Relaxed structures: Fm-3m LaSe(100) on Fm-3m Al(100)

4 cells of LaSe(100) on 9 of Al(100), with [01-1] along [011]; the film is strained by −1.9% and −1.9% in the plane and +0.7% along its normal. The learned potential PET-MAD placed the film on the substrate, for up to three pairs of terminations. DFT then relaxed up to 6 Å on each side of the interface, with the rest of the substrate held and the rest of the film rigid, and the same atoms of each slab alone.

The interface (54 Al, 16 La and 16 Se atoms), relaxed in r2SCAN+rVV10:
86
Lattice="8.4381 0 0 0 8.4381 0 0 0 35.84" pbc="T T F"
Al 1.404 1.403 6.582
Al 4.217 1.403 6.582
Al 7.029 1.403 6.582
Al 1.404 4.216 6.582
Al 4.217 4.216 6.582
Al 7.029 4.216 6.582
Al 1.404 7.028 6.582
Al 4.217 7.028 6.582
Al 7.029 7.028 6.582
Al 2.81 2.811 8.612
Al 5.623 2.811 8.612
Al 8.435 2.811 8.612
Al 2.81 5.624 8.612
Al 5.623 5.624 8.612
Al 8.435 5.624 8.612
Al 2.81 8.436 8.612
Al 5.623 8.436 8.612
Al 8.435 8.436 8.612
Al 1.406 1.406 10.626
Al 4.219 1.406 10.626
Al 7.031 1.406 10.626
Al 1.406 4.219 10.626
Al 4.219 4.219 10.626
Al 7.031 4.219 10.626
Al 1.406 7.032 10.626
Al 4.219 7.032 10.626
Al 7.031 7.032 10.626
Al 0 2.823 12.632
Al 0 5.625 12.631
Al 2.803 5.626 12.631
Al 5.636 5.625 12.631
Al 0 8.429 12.631
Al 2.803 2.823 12.655
Al 5.636 2.823 12.655
Al 2.803 8.429 12.656
Al 5.636 8.429 12.656
Al 4.219 1.409 14.543
Al 1.379 1.408 14.571
Al 7.061 1.408 14.57
Al 1.383 4.244 14.585
Al 4.22 4.248 14.572
Al 7.057 4.244 14.585
Al 1.382 7.008 14.584
Al 4.22 7.003 14.569
Al 7.058 7.008 14.583
Al 2.821 0.006 16.431
Al 5.619 0.006 16.429
Al 2.817 2.808 16.439
Al 5.623 2.808 16.438
Al 0.001 2.868 16.607
Al 2.761 5.629 16.604
Al 5.68 5.629 16.604
Al 0 8.387 16.601
Al 0.002 5.625 16.778
La 2.067 3.588 19.398
La 6.362 3.588 19.399
La 2.068 7.732 19.4
La 6.361 7.732 19.399
Se 4.215 1.441 19.922
Se 8.434 1.441 19.979
Se 4.215 5.661 19.978
Se 8.433 5.661 20.031
Se 2.107 3.55 22.765
Se 6.324 3.551 22.765
Se 2.107 7.771 22.766
Se 6.324 7.771 22.766
La 4.215 1.442 22.939
La 8.434 1.442 22.971
La 4.215 5.661 22.971
La 8.434 5.661 23
Se 4.215 1.442 25.923
Se 8.434 1.442 25.923
Se 4.215 5.662 25.923
Se 8.434 5.662 25.923
La 2.106 3.551 25.97
La 6.325 3.551 25.97
La 2.106 7.77 25.97
La 6.325 7.77 25.97
La 4.214 1.447 28.838
La 8.433 1.447 28.838
La 4.214 5.666 28.838
La 8.433 5.666 28.838
Se 2.105 3.557 29.157
Se 6.324 3.557 29.157
Se 2.105 7.776 29.157
Se 6.324 7.776 29.157

The strained slab of Fm-3m LaSe(100) alone (16 La and 16 Se atoms), relaxed in r2SCAN+rVV10:
32
Lattice="8.4381 0 0 0 8.4381 0 0 0 23.04" pbc="T T F"
Se 4.216 1.448 6.788
Se 8.435 1.448 6.788
Se 4.216 5.667 6.788
Se 8.435 5.667 6.788
La 2.106 3.558 7.146
La 6.325 3.558 7.146
La 2.106 7.777 7.146
La 6.325 7.777 7.146
La 4.217 1.445 9.983
La 8.436 1.445 9.983
La 4.217 5.664 9.983
La 8.436 5.664 9.983
Se 2.107 3.554 10.054
Se 6.327 3.554 10.054
Se 2.107 7.773 10.054
Se 6.327 7.773 10.054
Se 4.218 1.443 13.011
Se 8.437 1.443 13.011
Se 4.218 5.662 13.011
Se 8.437 5.662 13.011
La 2.108 3.552 13.058
La 6.327 3.552 13.058
La 2.108 7.771 13.058
La 6.327 7.771 13.058
La 4.216 1.447 15.926
La 8.435 1.447 15.926
La 4.216 5.666 15.926
La 8.435 5.666 15.926
Se 2.108 3.557 16.244
Se 6.327 3.557 16.244
Se 2.108 7.776 16.244
Se 6.327 7.776 16.244
